Relaxed structures: SrBe2As2

In SrBe2As2, every Be atom was replaced by Mg or Zn. Each began in the structure of SrBe2As2, and the atoms and the lattice relaxed within its symmetry.

SrBe2As2 (I4/mmm), relaxed in PBEsol (Quantum ESPRESSO):
{"group": "I4/mmm", "cell": {"a": 3.766, "c": 12.715}, "sites": [["As", "4e", 0, 0, 0.356], ["Be", "4d", 0, 0.5, 0.25], ["Sr", "2a", 0, 0, 0]]}

SrBe2As2 (I4/mmm), relaxed in r2SCAN (VASP):
{"group": "I4/mmm", "cell": {"a": 3.796, "c": 12.894}, "sites": [["As", "4e", 0, 0, 0.354], ["Be", "4d", 0, 0.5, 0.25], ["Sr", "2a", 0, 0, 0]]}

SrBe2As2 (I4/mmm), relaxed in BEEF-vdW (VASP):
{"group": "I4/mmm", "cell": {"a": 3.81, "c": 12.979}, "sites": [["As", "4e", 0, 0, 0.3544], ["Be", "4d", 0, 0.5, 0.25], ["Sr", "2a", 0, 0, 0]]}

SrMg2As2 (I4/mmm), unstable to distortion according to a learned potential, relaxed in BEEF-vdW (VASP):
{"group": "I4/mmm", "cell": {"a": 4.282, "c": 13.684}, "sites": [["As", "4e", 0, 0, 0.3694], ["Mg", "4d", 0, 0.5, 0.25], ["Sr", "2a", 0, 0, 0]]}

SrZn2As2 (I4/mmm), relaxed in BEEF-vdW (VASP):
{"group": "I4/mmm", "cell": {"a": 4.094, "c": 13.557}, "sites": [["As", "4e", 0, 0, 0.3691], ["Sr", "2a", 0, 0, 0], ["Zn", "4d", 0, 0.5, 0.25]]}
